Relaxed point defects in AgGaTe2 (I-42d)

Each is one defect in a periodic cell, named by the atoms that it adds and removes. Nearby atoms may have rearranged, and its site needn't be the most stable one. Unless it was free, the lattice is the bulk crystal's, which may come from another functional.

One Te vacancy (Ag12Ga12Te23, charge +2), relaxed in r2SCAN+rVV10:
47
Lattice="-9.4894 3.1631 -6.0251 -3.1631 9.4894 6.0251 3.1631 9.4894 -6.0251" pbc="T T T"
Ag -6.354 9.281 -9.017
Ag -6.735 16.116 -8.677
Ga -2.851 12.14 -8.614
Te -8.093 7.813 -7.467
Te -4.845 11.048 -7.485
Te -7.892 14.001 -7.535
Ga -5.991 6.836 -6.455
Ag -9.43 15.8 -6.104
Ag -3.124 9.454 -5.976
Ga -6.282 12.673 -5.961
Ga 0.04 12.667 -5.956
Ga -6.352 18.933 -6.033
Te -7.792 11.126 -4.485
Te -1.425 11.059 -4.503
Te -4.761 14.213 -4.52
Te -7.763 17.335 -4.528
Te 1.476 7.802 -4.445
Te -4.833 7.883 -4.427
Ga -6.22 15.807 -3.055
Ag -3.128 6.198 -3.01
Ga -0.016 9.423 -3.031
Ga -6.36 9.526 -3.021
Ag -3.122 12.612 -2.972
Ag -9.539 12.698 -3.037
Te -1.675 8.027 -1.558
Te -7.914 14.392 -1.581
Te -1.594 1.762 -1.525
Te -4.754 4.591 -1.469
Te -7.878 8.004 -1.505
Te -11.033 10.982 -1.504
Te -4.785 10.984 -1.513
Te -1.543 14.349 -1.533
Te -4.707 17.295 -1.51
Ag -0.398 18.672 -0.326
Ag -6.281 6.346 0.023
Ag -0.044 6.527 0.029
Ga -3.208 9.509 -0.026
Ag -6.309 12.743 -0.049
Ga -3.129 15.792 -0.03
Te -8.02 11.112 1.407
Te -1.669 11.075 1.419
Te -1.686 4.847 1.467
Te -4.65 7.959 1.521
Te -4.602 14.221 1.471
Ga -3.148 12.594 2.915
Ga -3.171 6.38 3.004
Ag -6.352 9.562 2.998

One Te vacancy (Ag12Ga12Te23, charge -2), relaxed in r2SCAN+rVV10:
47
Lattice="-9.4894 3.1631 -6.0251 -3.1631 9.4894 6.0251 3.1631 9.4894 -6.0251" pbc="T T T"
Ag -6.227 9.53 -8.956
Ag -6.603 16.069 -8.709
Te -7.815 7.767 -7.54
Te -4.602 11.164 -7.481
Te -7.849 14.001 -7.499
Ag -9.372 9.495 -6.105
Ga -6.227 12.486 -6.001
Ag -9.399 15.793 -6.02
Ag -3.226 9.273 -5.94
Ga -6.935 5.645 -5.799
Te -5.098 7.696 -4.637
Te -1.458 11.026 -4.572
Te -4.802 14.226 -4.588
Te 1.5 7.875 -4.496
Te -7.727 17.397 -4.499
Te -7.789 11.059 -4.449
Ga -6.912 3.7 -3.308
Ag -3.237 6.418 -3.059
Ga -6.242 9.402 -3.08
Ga 0.003 9.488 -3.037
Ag -3.122 12.655 -3.042
Ag -9.395 12.78 -2.963
Ga -6.291 15.733 -3.003
Te -4.705 4.545 -1.638
Te -4.673 17.297 -1.56
Te -1.521 1.801 -1.525
Te -1.57 8.007 -1.528
Te -4.716 10.936 -1.534
Te -10.945 10.971 -1.49
Te -1.51 14.347 -1.522
Te -7.801 7.998 -1.448
Te -7.861 14.421 -1.411
Ag -0.17 18.828 -0.235
Ga -3.19 3.216 -0.03
Ag -6.115 6.24 -0.026
Ga -3.114 9.516 -0.013
Ag -6.37 12.542 -0.016
Ga -3.145 15.805 -0.031
Ga -9.355 9.507 0.086
Te -4.673 14.258 1.441
Te -1.659 4.8 1.465
Te -4.6 7.966 1.539
Te -1.681 11.114 1.522
Te -8.172 11.226 1.615
Ga -3.097 6.381 3.022
Ag -6.336 9.639 2.976
Ga -3.117 12.824 2.988

One Te vacancy (Ag12Ga12Te23, charge +1, atomic moments summing to 0.7 μB), relaxed in r2SCAN+rVV10:
47
Lattice="-9.4894 3.1631 -6.0251 -3.1631 9.4894 6.0251 3.1631 9.4894 -6.0251" pbc="T T T"
Ag -6.476 9.144 -8.836
Ag -6.727 16.177 -8.687
Ga -2.848 12.189 -8.632
Te -4.814 11.046 -7.479
Te -7.89 14.044 -7.547
Te -8.12 7.545 -7.191
Ga -5.392 7.475 -7.032
Ga -6.288 12.663 -5.985
Ag -9.431 15.803 -6.037
Ga -6.404 18.933 -6.026
Ag -3.311 9.151 -5.908
Ga -0.005 12.611 -5.947
Te -1.488 10.922 -4.581
Te -4.682 14.186 -4.609
Te -7.798 11.136 -4.487
Te -7.742 17.33 -4.463
Te 1.492 7.732 -4.38
Te -5.123 7.678 -4.348
Ga -6.17 15.669 -3.08
Ag -3.082 6.363 -3.048
Ga -0.009 9.422 -3.018
Ga -6.315 9.56 -3.027
Ag -3.06 12.57 -3.029
Ag -9.503 12.741 -3.014
Te -7.885 14.434 -1.565
Te -1.631 1.732 -1.525
Te -4.675 4.609 -1.525
Te -7.888 8.075 -1.494
Te -1.648 8.074 -1.48
Te -11.057 11.003 -1.512
Te -4.77 11.033 -1.507
Te -1.541 14.328 -1.524
Te -4.7 17.246 -1.527
Ag -0.444 18.645 -0.283
Ag -6.242 6.364 -0.078
Ag -6.319 12.763 -0.058
Ag 0.013 6.474 -0.032
Ga -3.216 9.565 0.009
Ga -3.137 15.762 -0.008
Te -1.741 4.846 1.449
Te -8.061 11.142 1.378
Te -4.684 7.979 1.515
Te -1.707 11.115 1.491
Te -4.64 14.234 1.495
Ga -3.202 6.391 3.004
Ag -6.423 9.577 2.98
Ga -3.154 12.688 3.001

One Te vacancy (Ag12Ga12Te23, charge -1, atomic moments summing to 0.7 μB), relaxed in r2SCAN+rVV10:
47
Lattice="-9.4894 3.1631 -6.0251 -3.1631 9.4894 6.0251 3.1631 9.4894 -6.0251" pbc="T T T"
Ag -6.259 9.432 -8.836
Ag -6.657 16.102 -8.75
Te -4.648 11.314 -7.649
Te -7.895 14.05 -7.521
Te -7.8 7.635 -7.406
Ag -9.368 9.474 -6.122
Ag -3.226 9.477 -6.103
Ga -6.247 12.568 -6.05
Ag -9.434 15.815 -6.013
Ga -6.586 5.802 -5.588
Te -4.933 7.847 -4.625
Te -1.471 11.052 -4.576
Te -4.839 14.242 -4.559
Te -7.764 11.064 -4.511
Te -7.76 17.402 -4.486
Te 1.473 7.79 -4.409
Ga -6.621 3.651 -3.466
Ga -6.248 9.453 -3.072
Ag -3.2 6.397 -3.045
Ga -0.016 9.488 -3.043
Ag -9.392 12.721 -2.998
Ag -3.137 12.67 -3.045
Ga -6.33 15.755 -2.981
Te -4.746 4.606 -1.628
Te -1.545 1.759 -1.496
Te -7.83 7.999 -1.507
Te -1.561 8.011 -1.512
Te -4.697 10.944 -1.533
Te -10.981 10.971 -1.506
Te -1.542 14.351 -1.514
Te -4.711 17.277 -1.521
Te -7.881 14.356 -1.406
Ag -0.317 18.678 -0.25
Ga -3.208 3.202 -0.051
Ag -6.206 6.276 -0.009
Ga -9.406 9.482 0.041
Ga -3.125 9.502 -0.004
Ag -6.312 12.568 -0.006
Ga -3.173 15.78 0.008
Te -1.706 4.821 1.421
Te -4.631 7.959 1.527
Te -1.67 11.084 1.522
Te -4.646 14.215 1.514
Te -8.098 11.149 1.555
Ga -3.141 6.374 3.012
Ag -6.337 9.573 3.026
Ga -3.091 12.731 3.035

One Ga vacancy (Ag12Ga11Te24, charge -3), relaxed in r2SCAN+rVV10:
47
Lattice="-9.4894 3.1631 -6.0251 -3.1631 9.4894 6.0251 3.1631 9.4894 -6.0251" pbc="T T T"
Ag -6.31 12.636 -11.978
Ga -3.19 12.492 -9.005
Ag -6.185 9.591 -8.899
Ag -6.484 15.712 -8.91
Te -7.908 7.822 -7.513
Te -4.834 11.426 -7.396
Te -7.856 13.932 -7.36
Ag -3.317 9.547 -6.156
Ag -9.403 15.801 -6.13
Ga -6.326 6.294 -6.025
Ga -0.046 12.662 -6.024
Ga -6.319 18.922 -6.032
Ag -9.451 9.573 -5.888
Ag -3.193 15.685 -5.871
Te -7.583 11.134 -4.675
Te -5.089 14.148 -4.676
Te -1.543 11.077 -4.562
Te -7.771 4.749 -4.456
Te -4.886 7.901 -4.514
Te -7.804 17.421 -4.476
Te 1.448 7.928 -4.425
Ga -6.5 9.487 -3.077
Ag -9.378 12.51 -3.137
Ag -3.271 12.798 -3.142
Ga -6.2 15.784 -3.087
Ag -3.16 6.345 -3.008
Ga 0.008 9.677 -2.951
Ga 0.009 15.804 -3.001
Ag -3.17 18.974 -3.002
Te -4.742 10.914 -1.597
Te -7.921 14.368 -1.575
Te -1.572 1.698 -1.488
Te -4.749 4.618 -1.546
Te -7.909 7.927 -1.476
Te -1.565 8.039 -1.517
Te -11.048 10.961 -1.509
Te -1.611 14.352 -1.512
Te -4.762 17.311 -1.459
Ag -6.275 12.681 -0.096
Ga -3.174 9.5 -0.037
Ga -3.131 15.877 0.022
Te -7.973 11.066 1.427
Te -1.69 4.728 1.511
Te -4.622 7.893 1.502
Te -1.67 11.063 1.49
Te -4.606 14.233 1.501
Ga -3.122 12.644 3.016

One Ga vacancy (Ag12Ga11Te24, charge -2, atomic moments summing to 0.7 μB), relaxed in r2SCAN+rVV10:
47
Lattice="-9.4894 3.1631 -6.0251 -3.1631 9.4894 6.0251 3.1631 9.4894 -6.0251" pbc="T T T"
Ag -6.305 12.64 -11.996
Ga -3.204 12.522 -9.005
Ag -6.209 9.566 -8.927
Ag -6.464 15.733 -8.935
Te -7.913 7.825 -7.506
Te -4.87 11.399 -7.413
Te -7.819 13.955 -7.374
Ag -3.304 9.552 -6.106
Ag -9.417 15.813 -6.093
Ga -6.321 6.294 -6.031
Ga -0.027 12.655 -6.031
Ga -6.322 18.942 -6.023
Ag -9.461 9.57 -5.882
Ag -3.195 15.682 -5.881
Te -7.578 11.134 -4.691
Te -5.098 14.163 -4.675
Te -7.781 4.757 -4.465
Te -4.891 7.912 -4.513
Te 1.465 7.919 -4.451
Te -1.522 11.089 -4.538
Te -7.791 17.41 -4.477
Ga -6.502 9.493 -3.062
Ag -9.374 12.5 -3.148
Ag -3.281 12.799 -3.148
Ga -6.204 15.78 -3.055
Ag -3.162 6.345 -3.014
Ga 0.01 15.811 -2.995
Ga 0.031 9.621 -2.947
Te -4.74 10.918 -1.599
Te -7.923 14.356 -1.574
Te -1.565 1.694 -1.501
Te -4.751 4.622 -1.54
Te -7.911 7.94 -1.461
Te -1.567 8.031 -1.515
Te -11.042 10.967 -1.512
Te -1.616 14.344 -1.519
Te -4.758 17.332 -1.463
Ag -6.286 12.665 -0.094
Ga -3.175 9.501 -0.032
Ga -3.149 15.864 0.026
Te -1.691 4.731 1.514
Te -4.622 7.887 1.494
Te -7.985 11.074 1.451
Te -1.666 11.053 1.493
Te -4.618 14.225 1.498
Ag -6.322 9.485 3.006
Ga -3.118 12.65 3.016

One interstitial Te atom (Ag12Ga12Te25, charge -2), loosely relaxed in r2SCAN+rVV10:
49
Lattice="-9.4894 3.1631 -6.0251 -3.1631 9.4894 6.0251 3.1631 9.4894 -6.0251" pbc="T T T"
Ag -6.327 12.634 -11.903
Ag -6.381 9.334 -8.992
Ga -3.128 12.629 -9.015
Ag -6.439 15.745 -8.975
Te -4.846 11.217 -7.637
Te -7.931 7.72 -7.428
Te -8.118 14.474 -7.187
Ag -3.328 9.503 -6.161
Ga -6.413 12.741 -6.087
Ga -6.251 6.271 -6.027
Ga -6.261 19.026 -5.912
Te -1.398 10.965 -4.757
Te -4.628 13.948 -4.608
Te -4.831 7.896 -4.512
Te -7.782 11.057 -4.536
Te -7.745 4.772 -4.448
Te -7.296 17.348 -4.19
Te 1.477 8.239 -4.066
Ag -3.15 12.053 -3.078
Ag -3.102 6.345 -3.001
Ga -6.38 9.419 -3.028
Ag -9.482 12.598 -2.988
Ga -0.035 15.743 -2.97
Ga -5.817 15.642 -2.945
Ag -3.223 18.935 -2.896
Ga -0.022 9.843 -2.813
Te -2.291 14.574 -2.403
Te -7.839 14.373 -1.6
Te -1.542 1.672 -1.472
Te -4.715 4.668 -1.521
Te -7.974 8.012 -1.5
Te -1.612 8.146 -1.506
Te -11.069 10.963 -1.454
Te -4.879 10.879 -1.421
Te -4.626 17.256 -1.207
Ag -1.295 12.472 -0.868
Ga -3.115 3.22 -0.031
Ag -6.338 6.365 -0.012
Ag -0.025 6.411 -0.045
Ag -6.26 12.839 0.03
Ga -3.232 9.455 0.072
Ga -2.812 15.923 0.259
Te -0.495 14.779 0.458
Te -1.654 4.774 1.497
Te -4.661 7.926 1.537
Te -1.703 11.027 1.488
Te -7.884 11.159 1.535
Te -4.511 14.3 1.559
Ga -3.147 12.616 3.014

One interstitial Te atom (Ag12Ga12Te25, charge -1, atomic moments summing to 0.7 μB), loosely relaxed in r2SCAN+rVV10:
49
Lattice="-9.4894 3.1631 -6.0251 -3.1631 9.4894 6.0251 3.1631 9.4894 -6.0251" pbc="T T T"
Ag -6.345 12.633 -11.925
Ag -6.18 9.383 -9.061
Ag -6.4 15.772 -8.943
Te -7.856 7.763 -7.534
Te -4.815 11.275 -7.549
Te -8.074 14.472 -7.186
Ag -3.313 9.513 -6.1
Ga -6.304 6.303 -6.009
Ga -6.437 12.742 -6.02
Ag -3.23 15.825 -6
Te -1.319 10.927 -4.724
Te -7.779 4.772 -4.451
Te -4.851 7.902 -4.499
Te -7.812 11.055 -4.527
Te -4.745 14.045 -4.512
Te -7.372 17.295 -4.317
Te 1.52 8.174 -4.077
Ag -3.132 12.118 -3.173
Ga -6.292 3.179 -2.983
Ag -3.154 6.354 -2.961
Ga -6.358 9.461 -3.02
Ag -9.496 12.606 -2.983
Ag -3.181 18.93 -2.898
Ga 0.04 9.789 -2.777
Ga -5.967 15.688 -2.825
Te -2.171 14.588 -2.38
Te -1.521 1.686 -1.489
Te -4.739 4.668 -1.465
Te -7.939 8.042 -1.494
Te -1.592 8.122 -1.506
Te -4.825 10.927 -1.462
Te -11.092 10.953 -1.459
Te -7.882 14.347 -1.526
Te -4.628 17.276 -1.218
Ag -1.304 12.358 -0.93
Ag 0.033 6.364 -0.103
Ga -3.095 3.209 -0.029
Ga -3.228 9.455 0.03
Ag -6.286 12.755 0.044
Ga -9.427 9.548 0.083
Te -0.615 14.715 0.385
Ga -2.927 15.923 0.353
Te -1.592 4.759 1.459
Te -4.668 7.929 1.494
Te -1.715 11.006 1.479
Te -7.923 11.123 1.574
Te -4.594 14.274 1.592
Ga -3.13 6.296 2.925
Ga -3.129 12.627 2.997

Te in place of one Ag atom (Ag11Ga12Te25, charge +3), loosely relaxed in r2SCAN+rVV10:
48
Lattice="-9.4894 3.1631 -6.0251 -3.1631 9.4894 6.0251 3.1631 9.4894 -6.0251" pbc="T T T"
Ag -6.283 9.473 -9.031
Ga -3.141 12.542 -8.96
Ag -6.388 15.832 -9.027
Te -7.931 7.839 -7.534
Te -4.776 11.156 -7.497
Te -7.898 14.125 -7.525
Ga -6.253 6.408 -6.15
Ag -3.192 9.444 -6.014
Ag -9.49 9.538 -6.014
Ga -6.339 12.655 -6.007
Ag -9.479 15.79 -6.013
Ag -3.16 15.84 -5.995
Ga -0.125 12.732 -5.916
Ga -6.223 18.868 -5.901
Te -4.885 7.891 -4.485
Te -7.803 11.075 -4.51
Te -1.534 11.056 -4.513
Te -4.849 14.234 -4.545
Te -7.81 17.363 -4.506
Te -7.703 4.849 -4.447
Te 1.35 7.79 -4.44
Ga -0.065 15.772 -3.071
Ag -3.18 6.346 -2.994
Ga -6.334 9.516 -3.007
Ga -0.059 9.581 -2.957
Ag -9.456 12.689 -3.014
Ag -3.207 12.663 -3.011
Ga -6.32 15.781 -3.044
Ag -3.196 18.933 -3.024
Te -1.759 1.881 -1.621
Te -10.891 10.799 -1.584
Te -4.771 4.659 -1.522
Te -7.914 7.999 -1.533
Te -1.584 8.018 -1.516
Te -4.753 10.97 -1.501
Te -7.873 14.33 -1.501
Te -1.559 14.297 -1.527
Te -4.785 17.284 -1.531
Ga -3.216 15.747 -0.152
Ga -3.164 9.502 -0.033
Ag -6.266 12.682 0.02
Te -1.682 4.764 1.48
Te -4.62 7.936 1.501
Te -1.676 11.044 1.495
Te -7.983 11.095 1.502
Te -4.615 14.292 1.529
Ga -3.068 12.699 2.923
Te -3.168 9.497 5.953

Te in place of one Ag atom (Ag11Ga12Te25, charge +1), loosely relaxed in r2SCAN+rVV10:
48
Lattice="-9.4894 3.1631 -6.0251 -3.1631 9.4894 6.0251 3.1631 9.4894 -6.0251" pbc="T T T"
Ag -6.227 9.423 -9.105
Ga -3.109 12.591 -9.039
Ag -6.403 15.878 -8.924
Te -7.877 7.816 -7.552
Te -4.764 11.184 -7.583
Te -7.922 14.084 -7.532
Ga -6.201 6.384 -6.119
Ag -3.144 9.526 -6.093
Ag -9.449 9.522 -6.041
Ga -6.336 12.628 -6.031
Ag -3.171 15.859 -5.939
Te 2.622 10.117 -5.613
Te -4.78 7.945 -4.558
Te -1.447 11.059 -4.575
Te -7.738 17.332 -4.582
Te 1.339 7.744 -4.48
Te -7.785 11.064 -4.498
Te -4.836 14.183 -4.544
Te -7.59 4.979 -4.358
Ga -6.328 15.739 -3.069
Ag -3.213 18.85 -3.057
Ag -3.161 6.326 -3.023
Ga -6.292 9.477 -3.039
Ga -0.049 9.489 -3
Ag -3.167 12.578 -3.049
Ag -9.546 12.508 -2.908
Te -1.837 1.928 -1.726
Te -1.55 14.265 -1.585
Te -4.824 4.722 -1.517
Te -7.833 8.007 -1.508
Te -1.605 8.009 -1.499
Te -4.743 10.948 -1.5
Te -7.902 14.286 -1.547
Te -4.788 17.224 -1.53
Te -11.114 10.907 -1.346
Ga -3.192 15.691 -0.161
Ga -9.439 9.442 -0.062
Ga -3.266 3.324 0.035
Ga -3.186 9.471 0.001
Ag -6.311 12.645 0.015
Ag -0.017 12.612 0.011
Te -1.647 4.766 1.484
Te -8.001 11.038 1.486
Te -1.642 10.983 1.516
Te -4.611 14.227 1.499
Te -4.57 7.875 1.557
Ga -3.029 12.675 2.907
Ga -3.066 6.314 3.056

Te in place of one Ag atom (Ag11Ga12Te25, charge +2, atomic moments summing to 0.7 μB), relaxed in r2SCAN+rVV10:
48
Lattice="-9.4894 3.1631 -6.0251 -3.1631 9.4894 6.0251 3.1631 9.4894 -6.0251" pbc="T T T"
Ag -6.217 9.489 -9.019
Te -7.858 7.848 -7.516
Te -4.74 11.242 -7.541
Te -7.865 14.181 -7.532
Ag -3.206 9.509 -6.054
Ga -6.289 6.342 -6.009
Ag -9.448 9.53 -6.02
Ga -6.324 12.674 -6.013
Ag -9.499 15.775 -5.992
Ag -3.182 15.887 -5.973
Ga -0.18 12.831 -5.92
Ga -6.19 18.855 -5.904
Te -7.802 4.682 -4.642
Te -4.844 7.933 -4.507
Te -7.782 11.096 -4.498
Te -1.528 11.089 -4.527
Te -4.841 14.244 -4.513
Te -7.788 17.345 -4.505
Te 1.328 7.775 -4.414
Ag -9.426 6.275 -3.097
Ga -6.327 3.199 -3.036
Ag -3.139 6.379 -3.01
Ga -6.3 9.515 -3.005
Ga -0.039 9.639 -2.951
Ag -9.433 12.687 -2.968
Ag -3.186 12.676 -2.98
Ga -6.322 15.773 -3.002
Ga 0.04 15.751 -3.023
Ag -3.063 18.879 -2.925
Te -1.857 2.054 -1.655
Te -7.894 7.991 -1.558
Te -4.811 4.759 -1.534
Te -1.542 8.044 -1.51
Te -10.869 10.793 -1.532
Te -4.738 10.97 -1.477
Te -1.551 14.327 -1.494
Te -4.777 17.29 -1.502
Te -7.871 14.341 -1.447
Te -0.573 18.62 -0.546
Ga -3.254 15.724 -0.081
Ga -3.142 9.506 -0.008
Ag -6.346 12.6 0.045
Te -1.649 4.747 1.479
Te -4.553 7.895 1.517
Te -4.656 14.224 1.519
Te -7.965 11.019 1.6
Te -1.678 11.043 1.556
Ga -3.056 12.742 2.974

Ag in place of one Te atom (Ag13Ga12Te23, charge -1), relaxed in r2SCAN+rVV10:
48
Lattice="-9.4894 3.1631 -6.0251 -3.1631 9.4894 6.0251 3.1631 9.4894 -6.0251" pbc="T T T"
Ag -6.17 9.657 -9.195
Ga -3.616 12.646 -9.019
Ag -6.417 15.884 -8.914
Te -7.905 8.033 -7.775
Te -7.826 14.013 -7.52
Te -4.69 10.955 -7.292
Ga -6.804 6.319 -6.065
Ag -9.444 9.533 -6.071
Ga -6.278 12.524 -5.962
Ag -9.421 15.757 -6.038
Ag -3.004 9.272 -5.858
Te -4.975 7.801 -4.598
Te 1.467 7.962 -4.587
Te -7.735 17.374 -4.556
Ag -7.863 4.749 -4.512
Te -1.436 11.078 -4.48
Te -4.837 14.227 -4.544
Te -7.826 11.068 -4.434
Ga -6.249 9.45 -3.064
Ag -3.256 6.324 -3.012
Ga 0.004 9.47 -3.004
Ag -3.171 12.66 -2.989
Ag -9.433 12.77 -2.958
Ga -6.33 15.768 -2.996
Te -4.767 4.473 -1.6
Te -4.653 17.271 -1.58
Te -1.502 1.796 -1.503
Te -7.804 7.966 -1.516
Te -1.627 8.023 -1.534
Te -10.943 10.958 -1.475
Te -4.786 10.983 -1.48
Te -1.502 14.335 -1.523
Te -7.974 14.497 -1.421
Ga -3.174 3.191 0
Ag -6.178 6.231 -0.036
Ga -9.354 9.455 0.036
Ga -3.159 9.528 -0.008
Ag -6.479 12.627 -0.008
Ga -3.135 15.788 -0.043
Te -4.696 14.26 1.42
Te -1.632 4.761 1.47
Te -4.586 7.907 1.517
Te -1.699 11.103 1.516
Te -8.109 11.105 1.623
Ga -3.162 12.793 2.948
Ga -3.075 6.357 3.03
Ag -6.243 9.574 2.996
Ag -3.179 9.452 5.875

Ag in place of one Te atom (Ag13Ga12Te23, charge -3), relaxed in r2SCAN+rVV10:
48
Lattice="-9.4894 3.1631 -6.0251 -3.1631 9.4894 6.0251 3.1631 9.4894 -6.0251" pbc="T T T"
Ag -6.109 9.571 -9.089
Ga -3.496 12.742 -9.047
Te -7.924 8.01 -7.682
Te -7.65 14.129 -7.702
Te -4.678 11.069 -7.298
Ag -9.388 15.755 -6.201
Ga -6.346 12.591 -5.99
Ag -3.083 9.3 -5.854
Ga -6.986 6.361 -5.763
Ag -7.666 4.02 -5.153
Te -7.736 17.36 -4.577
Te -5.008 7.843 -4.507
Te 1.419 7.808 -4.476
Te -1.414 11.047 -4.519
Te -7.878 11.056 -4.495
Te -4.871 14.225 -4.498
Ag -8.732 5.957 -3.57
Ag -3.217 6.341 -2.951
Ga -6.317 9.498 -2.989
Ga 0.05 9.504 -2.984
Ag -3.075 12.699 -2.989
Ag -9.347 12.834 -3.013
Ga -6.347 15.787 -2.924
Te -1.623 1.812 -1.776
Te -8.068 8.079 -1.617
Te -1.463 14.443 -1.563
Te -4.819 4.579 -1.496
Te -1.593 8.086 -1.477
Te -4.807 11.06 -1.499
Te -4.659 17.266 -1.505
Te -8.022 14.574 -1.325
Te -10.824 11.541 -1.029
Ag -0.633 18.81 -0.35
Ga -3.12 3.181 -0.062
Ag -6.456 6.387 -0.099
Ga -3.262 9.532 -0.004
Ag -6.588 12.604 0.033
Ga -3.159 15.678 -0.036
Ag -0.142 6.232 0.054
Ga -9.403 9.639 0.144
Te -4.469 7.712 1.375
Te -1.664 11.108 1.43
Te -1.488 4.348 1.545
Te -4.732 14.21 1.458
Te -7.948 10.983 1.819
Ag -6.078 9.214 2.94
Ga -3.081 12.781 2.91
Ga -2.562 6.468 3.131

Ag in place of one Ga atom (Ag13Ga11Te24, charge -2), relaxed in r2SCAN+rVV10:
48
Lattice="-9.4894 3.1631 -6.0251 -3.1631 9.4894 6.0251 3.1631 9.4894 -6.0251" pbc="T T T"
Ag -6.344 12.666 -11.987
Ag -6.306 9.446 -9.082
Ga -3.152 12.528 -9.079
Te -4.722 11.138 -7.636
Te -7.965 14.176 -7.599
Te -7.91 7.797 -7.531
Ag -3.24 9.486 -6.067
Ga -6.316 6.312 -6.032
Ag -9.486 9.494 -6.003
Ag -6.341 12.641 -6.036
Ga -0.071 12.653 -6.036
Ag -9.479 15.792 -6.031
Ga -6.305 18.921 -6.027
Ag -3.119 15.779 -5.938
Te -1.564 11.08 -4.561
Te -7.761 4.738 -4.502
Te -4.892 7.913 -4.509
Te 1.436 7.932 -4.466
Te -7.854 11.019 -4.452
Te -4.799 14.235 -4.455
Te -7.748 17.344 -4.517
Ag -9.539 6.34 -3.064
Ag -3.177 6.349 -2.999
Ga -6.442 9.46 -3.011
Ga -0.031 9.611 -3.022
Ag -9.511 12.615 -2.964
Ga -6.205 15.803 -3.027
Ga 0.005 15.811 -2.99
Ag -3.134 12.687 -2.944
Te -4.773 4.611 -1.555
Te -1.591 1.709 -1.487
Te -7.908 7.919 -1.471
Te -1.566 8.041 -1.523
Te -4.741 10.905 -1.542
Te -7.899 14.38 -1.547
Te -4.733 17.325 -1.464
Te -11.092 10.934 -1.439
Te -1.566 14.38 -1.444
Ag -6.265 12.692 -0.078
Ga -3.151 9.489 -0.012
Ga -3.153 15.866 0.015
Te -7.948 11.062 1.405
Te -1.75 4.763 1.46
Te -4.602 7.922 1.53
Te -1.693 11.069 1.523
Te -4.625 14.252 1.51
Ag -6.329 9.502 3.015
Ga -3.164 12.655 3.016

Ag in place of one Ga atom (Ag13Ga11Te24, charge -1, atomic moments summing to 0.7 μB), relaxed in r2SCAN+rVV10:
48
Lattice="-9.4894 3.1631 -6.0251 -3.1631 9.4894 6.0251 3.1631 9.4894 -6.0251" pbc="T T T"
Ag -6.345 12.667 -12.001
Ag -6.313 9.426 -9.103
Ga -3.151 12.563 -9.082
Te -4.753 11.148 -7.661
Te -7.929 14.166 -7.611
Te -7.909 7.803 -7.529
Ag -3.252 9.509 -6.07
Ga -6.312 6.319 -6.033
Ag -9.49 9.487 -6.005
Ag -6.326 12.643 -6.007
Ga -0.057 12.648 -6.038
Ag -9.467 15.788 -6.037
Ag -3.12 15.79 -5.957
Ga -6.303 18.934 -6.017
Te -1.555 11.085 -4.551
Te -7.768 4.745 -4.517
Te -4.886 7.924 -4.513
Te 1.444 7.929 -4.477
Te -7.855 11.012 -4.458
Te -4.8 14.27 -4.457
Te -7.739 17.331 -4.518
Ag -9.532 6.348 -3.08
Ag -3.181 6.348 -3.007
Ga -6.432 9.461 -2.998
Ga -0.033 9.576 -3.013
Ag -9.515 12.607 -2.969
Ag -3.154 12.683 -2.958
Ga -6.22 15.803 -2.982
Ga 0.005 15.807 -2.981
Te -1.587 1.704 -1.497
Te -4.769 4.619 -1.547
Te -7.913 7.926 -1.471
Te -1.572 8.03 -1.518
Te -4.741 10.907 -1.536
Te -7.906 14.364 -1.539
Te -1.582 14.361 -1.454
Te -4.731 17.343 -1.458
Te -11.09 10.935 -1.438
Ag -6.272 12.679 -0.073
Ga -3.148 9.489 -0.001
Ga -3.167 15.856 0.032
Te -7.955 11.066 1.428
Te -1.746 4.761 1.465
Te -4.601 7.914 1.527
Te -1.682 11.069 1.521
Te -4.635 14.242 1.512
Ag -6.32 9.497 3.004
Ga -3.16 12.657 3.019

Ga in place of one Te atom (Ag12Ga13Te23, charge +1), relaxed in r2SCAN+rVV10:
48
Lattice="-9.4894 3.1631 -6.0251 -3.1631 9.4894 6.0251 3.1631 9.4894 -6.0251" pbc="T T T"
Ag -6.247 9.585 -9.116
Ag -6.369 15.786 -9.087
Ga -3.426 12.595 -9.005
Te -7.877 7.907 -7.651
Te -7.813 14.045 -7.574
Te -4.73 11.041 -7.37
Ag -9.45 9.514 -6.076
Ag -9.405 15.768 -6.072
Ga -6.574 6.313 -6.032
Ag 3.117 9.517 -6.013
Ga -6.299 12.592 -5.957
Ga -0.041 12.691 -6.003
Ga -6.266 18.935 -6.004
Ag -3.055 9.359 -5.944
Ga -7.829 4.707 -4.562
Te -4.933 7.836 -4.571
Te 1.447 7.913 -4.537
Te -7.827 11.07 -4.475
Te -1.466 11.08 -4.49
Te -4.856 14.254 -4.518
Te -7.78 17.381 -4.534
Ga -6.289 9.482 -3.053
Ag -3.2 6.344 -3.036
Ga -0.016 9.476 -3.011
Ag -9.465 12.72 -2.997
Ag -3.183 12.668 -3.005
Ga -6.354 15.799 -2.986
Te -4.771 4.557 -1.61
Te -7.876 7.96 -1.582
Te -4.689 17.273 -1.551
Te -1.503 1.796 -1.468
Te -1.607 8.019 -1.525
Te -4.763 10.969 -1.5
Te -1.523 14.326 -1.525
Te -10.998 11.024 -1.427
Te -7.954 14.392 -1.432
Ag -6.26 6.276 -0.041
Ga -3.159 9.509 -0.01
Ag -6.375 12.625 -0.003
Ga -3.146 15.768 -0.041
Te -1.672 4.799 1.47
Te -4.622 7.918 1.503
Te -1.667 11.09 1.474
Te -4.655 14.239 1.47
Te -8.064 11.103 1.567
Ag -6.251 9.559 3.046
Ga -3.112 12.73 2.955
Ga -3.132 6.395 3.066
